Relaxed structures from a DFT study of a Si dangling bond (backed by two Si and one O) near the interface of HfO2/nitrided SiO2 on Si(001)

They can include metastable forms and reference structures, such as a clean host or a free molecule. Learned potentials proposed many of the starting structures, and made any amorphous part.

A periodic cell (H7Hf66N16O244Si248, net moment 1 μB), relaxed in HSE06:
581
Lattice="10.8885 10.8885 0 -10.8885 10.8885 0 0.129 1.8907 38.3862" pbc="T T T"
O 0.236 6.117 0.027
O 0.233 16.997 0.031
O 2.223 8.251 0.054
O 2.225 19.14 0.055
Si 1.681 2.233 0.276
Si -3.858 7.469 0.344
Si 7.028 7.471 0.341
Si -1.731 9.765 0.337
Si 9.156 9.765 0.337
Si -4.357 12.136 0.306
Si 6.532 12.135 0.307
Si 1.684 13.117 0.274
Si -0.922 4.99 0.377
Si -6.172 10.553 0.447
Si 4.718 10.553 0.447
Si -0.924 15.871 0.4
Si 3.862 4.431 0.527
Si 3.863 15.318 0.527
Si 1.221 7.17 0.827
Si 1.223 18.059 0.826
Si -8.067 11.455 1.542
Si 2.824 11.454 1.543
Si -5.336 14.022 1.526
Si 5.554 14.023 1.527
Si 0.07 3.272 1.658
Si -2.645 5.961 1.665
Si -5.393 8.689 1.669
Si 5.496 8.69 1.67
Si 0.076 14.148 1.663
Si -2.654 16.853 1.668
Si -0.119 8.755 1.786
Si -2.753 11.306 1.782
Si 8.137 11.308 1.782
Si -0.121 19.642 1.785
Si 2.739 5.87 1.988
Si 2.739 16.755 1.988
Si -4.02 4.539 2.94
Si -4.023 15.425 2.94
Si -1.318 1.873 2.977
Si -9.471 10.108 2.95
Si 1.418 10.108 2.951
Si -6.757 12.773 3.005
Si -1.321 12.758 2.978
Si 4.134 12.773 3.005
Si -1.414 7.338 3.139
Si -6.737 7.351 3.088
Si 4.152 7.352 3.088
Si -1.415 18.229 3.14
Si 1.342 4.509 3.224
Si -4.073 9.953 3.158
Si 6.817 9.955 3.158
Si 1.344 15.395 3.226
Si 0.069 0.543 4.361
Si -2.682 3.221 4.362
Si -5.35 5.938 4.366
Si 5.538 5.938 4.366
Si -8.152 8.721 4.374
Si 2.738 8.722 4.375
Si -5.452 11.386 4.405
Si 0.069 11.43 4.362
Si 5.438 11.386 4.406
Si -2.682 14.11 4.362
Si 2.79 3.181 4.467
Si -0.017 5.96 4.463
Si -2.721 8.655 4.529
Si 8.167 8.659 4.532
Si 2.795 14.069 4.47
Si -0.02 16.847 4.46
Si 4.15 4.602 5.741
Si 1.395 7.337 5.745
Si -1.298 10.057 5.744
Si 9.591 10.06 5.746
Si -4.057 12.751 5.723
Si 6.833 12.752 5.724
Si 4.153 15.491 5.744
Si 1.393 18.224 5.743
Si 1.403 1.845 5.803
Si -1.365 4.577 5.79
Si -4.059 7.275 5.834
Si 6.83 7.275 5.833
Si -6.803 10.046 5.783
Si 4.086 10.047 5.783
Si 1.403 12.734 5.803
Si -1.366 15.465 5.79
Si 0.031 3.23 7.135
Si 2.774 5.964 7.085
Si -5.437 8.673 7.138
Si 0.029 8.681 7.111
Si 5.452 8.673 7.138
Si -2.688 11.402 7.086
Si 8.201 11.404 7.088
Si -5.401 14.113 7.102
Si 0.031 14.118 7.135
Si 5.49 14.113 7.104
Si 2.773 16.853 7.084
Si 0.029 19.569 7.11
Si -2.69 5.932 7.181
Si -8.146 11.379 7.174
Si 2.743 11.38 7.174
Si -2.69 16.82 7.181
Si -1.355 1.861 8.471
Si -4.074 4.577 8.492
Si 1.415 4.613 8.462
Si -6.782 7.3 8.485
Si -1.292 7.306 8.501
Si 4.107 7.3 8.485
Si -9.523 10.011 8.492
Si -4.039 10.048 8.469
Si 1.366 10.012 8.492
Si 6.849 10.048 8.47
Si -1.356 12.749 8.47
Si -6.77 12.777 8.488
Si 4.119 12.777 8.489
Si -4.075 15.465 8.491
Si 1.415 15.501 8.462
Si -1.292 18.194 8.501
Si -2.696 3.244 9.827
Si 2.761 3.267 9.849
Si 2.71 8.625 9.819
Si -2.688 8.661 9.824
Si 8.201 8.661 9.825
Si -5.398 11.422 9.842
Si 0.003 11.387 9.822
Si 5.49 11.422 9.842
Si 10.891 11.386 9.822
Si -2.696 14.132 9.825
Si 2.761 14.156 9.849
Si 2.71 19.513 9.819
Si 5.457 5.929 9.852
Si 0.098 5.958 9.877
Si 0.098 16.847 9.876
Si 5.457 16.818 9.852
Si 1.347 1.904 11.14
Si -6.82 10.008 11.088
Si 4.068 10.008 11.088
Si 1.346 12.793 11.14
Si -1.299 4.574 11.166
Si -4.03 7.269 11.173
Si -1.311 9.992 11.19
Si -4.075 12.849 11.213
Si 6.813 12.849 11.214
Si -1.299 15.462 11.165
Si -4.03 18.157 11.173
Si -1.311 20.88 11.19
Si 4.084 4.633 11.271
Si 1.476 7.271 11.306
Si 4.084 15.521 11.271
Si 1.476 18.159 11.306
Si -5.516 8.589 12.414
Si 5.373 8.589 12.414
Si -8.179 11.394 12.401
Si -2.676 11.437 12.431
Si 2.709 11.394 12.401
Si 8.213 11.437 12.431
Si -2.617 5.927 12.541
Si -2.616 16.815 12.541
Si 0.034 3.249 12.576
Si 0.071 8.634 12.585
Si 0.033 14.137 12.575
Si -5.437 14.219 12.647
Si 5.451 14.219 12.648
Si 0.071 19.523 12.585
Si 2.836 5.954 12.803
Si 2.836 16.842 12.803
Si -4.176 10.085 13.533
Si 6.712 10.085 13.534
Si 1.435 10.047 13.846
Si -6.907 12.769 13.79
Si 3.981 12.769 13.79
Si 1.435 20.936 13.846
Si -1.343 12.703 13.869
Si 9.546 12.703 13.87
Si -1.244 7.258 13.966
Si -4.013 15.594 14.021
Si 6.875 15.594 14.021
Si -1.244 18.146 13.966
Si 1.363 4.568 14.079
Si 1.363 15.457 14.079
Si -6.576 7.328 14.164
Si 4.313 7.327 14.164
Si -3.054 8.493 14.695
Si -3.054 19.381 14.695
Si -5.696 11.171 14.926
Si 5.193 11.171 14.926
Si -2.521 3.345 15.187
Si -7.859 9.003 15.211
Si 3.029 9.003 15.211
Si -10.679 11.52 15.191
Si 0.209 11.52 15.19
Si -2.521 14.234 15.187
Si -4.405 6.715 15.316
Si -8.47 13.725 15.275
Si 2.418 13.725 15.274
Si -4.405 17.604 15.316
Si -0.293 5.596 15.475
Si -0.293 16.484 15.475
O -1.383 4.413 15.584
O -6.739 10.125 15.611
O 4.149 10.125 15.611
O -1.383 15.302 15.584
O -9.608 12.625 15.765
O 1.28 12.625 15.764
H -2.876 9.134 16.004
H 8.012 9.134 16.004
O -4.935 11.916 16.118
O 5.953 11.916 16.118
O -0.529 10.718 16.409
O -0.528 21.606 16.409
H -7.784 14.216 16.489
H 3.104 14.216 16.489
O 2.28 8.579 16.597
O -3.056 13.633 16.605
O 7.832 13.633 16.605
O 2.28 19.468 16.597
O -3.65 6.743 16.861
O -3.65 17.632 16.861
O -0.086 5.87 17.083
O -0.086 16.759 17.082
Si -3.896 12.399 17.217
Si 6.992 12.399 17.217
O -2.908 11.17 17.544
O 7.981 11.17 17.543
Si -1.496 10.39 17.652
Si 9.392 10.39 17.652
O 2.283 6.286 17.811
O -6.436 7.818 17.816
O 4.453 7.818 17.816
O -1.668 8.756 17.79
O 2.283 17.175 17.81
O -1.668 19.645 17.79
Si 2.824 7.797 17.917
Si 2.824 18.686 17.917
Si -2.937 7.737 17.986
Si -2.937 18.625 17.985
Si 0.874 5.697 18.381
O -4.822 12.904 18.436
O 6.066 12.904 18.437
Si 0.875 16.586 18.381
O -4.09 8.762 18.454
O 6.798 8.762 18.454
O 1.414 4.174 18.765
O -6.676 14.835 18.849
O 4.213 14.835 18.848
O 1.414 15.062 18.765
O -0.814 11.026 18.982
O 10.074 11.026 18.982
Si -5.476 8.228 19.055
Si 5.412 8.228 19.055
O -2.616 6.733 19.264
Si -5.252 14.187 19.295
Si 5.637 14.187 19.295
O -2.616 17.622 19.264
N 2.391 8.35 19.431
N 2.391 19.239 19.431
Si 2.797 4.23 19.635
Si 2.797 15.119 19.635
N -4.003 15.227 19.588
N 6.886 15.227 19.588
O 0.262 6.402 19.718
O 0.262 17.291 19.718
O -8.162 11.085 19.842
O 2.727 11.085 19.842
O -5.167 6.889 19.927
O 5.721 6.889 19.927
O -6.069 9.419 19.954
O 4.819 9.419 19.954
Si -3.865 5.934 20.052
Si -3.866 16.822 20.052
Si -7.669 9.585 20.213
Si 3.22 9.585 20.213
Si -1.308 11.758 20.323
Si 9.58 11.757 20.323
O -2.497 12.8 20.312
O 8.392 12.8 20.312
O 2.793 5.54 20.545
O 2.793 16.429 20.545
O -8.052 13.803 20.67
O 2.836 13.803 20.67
O 0.078 1.687 20.904
O 0.078 12.575 20.904
O -5.421 13.58 20.905
O 5.467 13.58 20.905
O -1.103 4.228 21.101
O -1.103 15.116 21.101
Hf 1.807 7.285 21.177
Hf 1.807 18.173 21.177
O -1.482 10.592 21.414
O 9.407 10.592 21.415
Hf -3.146 14.434 21.437
Hf 7.742 14.434 21.437
Hf -1.138 6.338 21.497
Hf -1.138 17.227 21.497
O -0.115 8.261 21.592
Hf -8.957 11.517 21.58
Hf 1.932 11.517 21.58
O -0.114 19.149 21.592
N -3.297 5.713 21.655
Si -6.819 13.661 21.727
Si 4.069 13.661 21.727
N -3.297 16.602 21.655
N -8.205 9.439 21.847
N 2.683 9.439 21.846
Si -0.287 3.031 21.871
Si -0.287 13.92 21.871
O -2.548 8.217 21.966
O -2.548 19.105 21.967
Si -1.299 9.204 22.177
Si -1.299 20.092 22.177
O 0.652 5.891 22.294
O 0.652 16.78 22.294
O -7.299 12.3 22.482
O 3.589 12.3 22.482
O 1.065 3.332 22.63
O 1.065 14.221 22.63
O -1.558 13.394 22.733
O 9.33 13.395 22.733
O 2.984 6.754 22.847
O -6.811 14.87 22.8
O 4.078 14.87 22.8
O 2.984 17.643 22.847
O -5.407 8.163 23.044
O 5.481 8.162 23.044
Hf -3.767 7.148 23.247
Hf -3.767 18.036 23.247
Hf 2.15 4.955 23.406
O -3.878 14.301 23.387
O 7.011 14.301 23.387
Hf 2.15 15.844 23.406
O -9.518 11.306 23.505
O 1.371 11.306 23.505
O -1.665 6.336 23.647
O -1.665 17.224 23.647
Hf -7.242 8.532 23.664
Hf 3.646 8.532 23.664
O -1.183 9.597 23.75
O -1.183 20.485 23.75
O 1.459 8.373 24.31
O 1.459 19.261 24.31
Hf -2.524 13.193 24.539
Hf 8.364 13.193 24.539
Hf -5.539 15.016 24.545
Hf 5.35 15.016 24.545
Hf -7.814 12.16 24.587
Hf 3.074 12.16 24.586
O -5.946 13.005 24.627
O 4.942 13.005 24.627
O -4.505 5.885 24.758
O -3.777 11.573 24.758
O 7.111 11.572 24.758
O -4.505 16.774 24.758
Hf 0.571 9.994 24.947
Hf 0.572 20.883 24.947
O 1.084 5.654 24.973
O -7.295 10.277 25.032
O 3.593 10.277 25.032
O 1.084 16.543 24.973
O 3.607 4.913 25.135
O -3.386 8.298 25.056
O -1.07 11.835 25.081
O 9.819 11.835 25.081
O -8.838 13.899 25.058
O 2.05 13.899 25.058
O 3.607 15.802 25.135
O -3.385 19.186 25.056
O -0.979 3.659 25.186
O -0.979 14.547 25.185
Hf -0.948 5.649 25.335
Hf -2.572 10.099 25.348
Hf 8.317 10.099 25.348
Hf -0.948 16.537 25.335
O 3.744 7.644 25.492
O 3.745 18.533 25.492
Hf 0.334 2.292 25.966
Hf 1.95 7.233 26.002
O -9.388 11.501 26.008
O 1.5 11.501 26.008
Hf 0.334 13.18 25.966
Hf 1.95 18.121 26.003
O -0.936 9.47 26.285
O -0.936 20.359 26.285
O -3.177 13.476 26.43
O 7.711 13.476 26.43
Hf -3.979 6.866 26.538
Hf -5.109 12.308 26.473
Hf 5.78 12.308 26.473
Hf -3.978 17.754 26.538
O -2.396 5.758 26.622
O -5.558 14.489 26.615
O 5.331 14.489 26.615
O -2.396 16.647 26.622
O -7.229 12.502 26.697
O 3.66 12.502 26.697
O 1.44 9.071 26.753
Hf -7.668 14.672 26.84
Hf 3.221 14.672 26.84
O 1.441 19.959 26.753
O -0.014 6.692 27.041
O -0.013 17.581 27.041
Hf -7.822 10.399 27.198
Hf 3.067 10.399 27.197
O -5.307 8.191 27.345
O 5.581 8.191 27.344
O -3.188 10.898 27.276
O 7.7 10.897 27.276
O 1.399 3.244 27.593
O 2.618 5.934 27.63
O -5.788 10.639 27.554
O 5.1 10.638 27.553
O -0.653 12.699 27.629
O 10.235 12.699 27.629
O 1.399 14.133 27.593
O 2.618 16.823 27.63
O -5.037 16.658 27.933
O 5.852 16.659 27.934
O -2.793 8.223 27.996
Hf -0.801 8.485 27.991
O -2.793 19.111 27.997
Hf -0.8 19.373 27.991
Hf -2.593 12.719 28.256
Hf 8.295 12.718 28.256
O -4.668 12.848 28.418
O 6.221 12.847 28.418
Hf -4.32 9.556 28.538
Hf 6.569 9.556 28.538
Hf 4.397 7.172 28.636
O 3.089 8.791 28.64
Hf 4.397 18.061 28.636
O 3.089 19.68 28.641
O -8.966 11.225 28.672
O 1.922 11.225 28.672
O -7.005 14.71 28.84
O 3.884 14.71 28.84
Hf -4.954 14.805 28.809
Hf 5.935 14.805 28.808
Hf 0.896 5.727 28.859
Hf 0.896 16.615 28.859
Hf -10.161 12.861 29.197
Hf 0.728 12.862 29.197
O 0.554 7.665 29.348
O -0.572 10.014 29.265
O -2.966 14.488 29.34
O 7.923 14.487 29.34
O 0.555 18.553 29.348
O -0.571 20.902 29.266
O -0.183 4.074 29.535
O -0.183 14.963 29.536
O -5.266 8.307 29.842
O 5.622 8.306 29.841
Hf 1.525 9.591 29.934
Hf 1.526 20.479 29.935
O -1.364 12.585 29.966
O 9.524 12.584 29.966
O 2.066 5.671 30.346
O 4.642 6.051 30.346
O -3.518 10.48 30.282
O 7.37 10.48 30.281
O 2.066 16.559 30.346
O 4.642 16.94 30.347
O -8.899 13.758 30.611
O 1.99 13.758 30.611
Hf -7.469 15.261 30.798
Hf 3.42 15.261 30.797
Hf -1.585 3.673 30.917
O 0.832 11.609 30.94
O -5.382 14.457 30.89
O 5.508 14.457 30.89
Hf -1.585 14.562 30.918
O 0.833 22.497 30.94
O -2.065 5.572 31.163
O -7.889 9.796 31.181
O 3 9.798 31.18
Hf -1.17 10.921 31.202
O -2.065 16.461 31.163
Hf -1.169 21.809 31.203
O 0.161 9.268 31.642
O 0.162 20.156 31.643
Hf -5.396 7.464 31.735
Hf 5.492 7.464 31.735
Si -4.187 10.663 31.854
Si 6.701 10.662 31.853
N -5.344 11.945 32.064
N 5.545 11.945 32.063
Si -4.862 13.545 32.155
Si 6.027 13.545 32.154
O -3.185 13.656 32.31
O 7.704 13.656 32.31
O 0.156 4.121 32.362
N -5.171 9.383 32.381
N 5.716 9.383 32.38
Hf -9.711 13.158 32.397
Hf 1.177 13.158 32.397
O 0.157 15.01 32.362
Si -2.408 6.38 32.522
Si -2.408 17.269 32.523
O -3.983 6.486 32.649
O 0.545 6.679 32.633
O -1.77 7.888 32.553
Hf 4 10.465 32.65
N 10.091 12.65 32.564
N -0.798 12.651 32.563
O -3.983 17.375 32.649
O 0.546 17.567 32.635
O -1.769 18.777 32.554
Si -0.176 8.135 32.734
Hf -6.888 10.464 32.651
N -2.72 10.982 32.66
N 8.168 10.981 32.659
Si -0.175 19.024 32.736
O -7.812 14.751 32.815
O 3.078 14.752 32.814
O 4.015 6.967 32.908
O 4.016 17.857 32.909
Si -2.312 12.491 33.285
Si 8.576 12.49 33.285
Si -0.004 5.353 33.395
Si -0.004 16.242 33.396
O -8.302 12.05 33.491
O 2.586 12.05 33.491
O -5.334 14.317 33.501
O 5.556 14.316 33.501
O -1.598 5.574 33.693
O -1.598 16.462 33.693
O 2.944 9.499 34.028
O 2.946 20.388 34.031
Si -6.761 14.765 34.078
Si 4.128 14.766 34.078
O 0.335 8.678 34.161
O 0.337 19.567 34.163
Si 3.975 6.804 34.503
Si 3.977 17.693 34.505
O 0.711 5.039 34.816
Si 1.828 8.636 34.786
O 0.711 15.928 34.817
Si 1.83 19.523 34.788
O -2.599 12.784 34.871
O 8.288 12.782 34.871
O -9.858 13.396 34.875
O 1.031 13.398 34.873
O -6.642 16.147 34.864
O 4.249 16.147 34.864
O 2.482 7.173 35.012
Si -8.4 12.634 35.018
Si 2.488 12.635 35.018
O 2.484 18.061 35.014
O -5.749 7.688 35.24
O 5.137 7.688 35.239
O -7.231 13.705 35.212
O 3.657 13.706 35.212
Si 0.437 3.777 35.787
Si 0.437 14.666 35.788
O -1.148 3.698 36.005
O -1.148 14.588 36.008
O 1.6 9.258 36.245
O 1.602 20.144 36.249
O -8.355 11.655 36.255
O 2.532 11.656 36.256
Si -2.215 13.409 36.334
Si 8.673 13.408 36.333
Si -5.745 8.334 36.718
Si 5.141 8.335 36.716
O -6.644 9.683 36.677
O 4.241 9.684 36.675
Si -8.157 10.188 36.891
Si 2.728 10.189 36.89
O 1.213 3.717 37.183
O -3.504 13.979 37.163
O 7.386 13.98 37.163
O 1.218 14.601 37.181
O -4.302 8.735 37.319
O 6.584 8.739 37.316
O -1.348 12.385 37.269
O 9.541 12.386 37.269
H -6.285 12.091 37.42
H 4.603 12.091 37.419
H -1.304 6.363 37.468
O 4.493 7.232 37.68
O 4.494 18.119 37.68
O 2.916 5.261 38.297
O -2.628 10.471 38.284
O 8.259 10.472 38.283
O 2.917 16.148 38.297
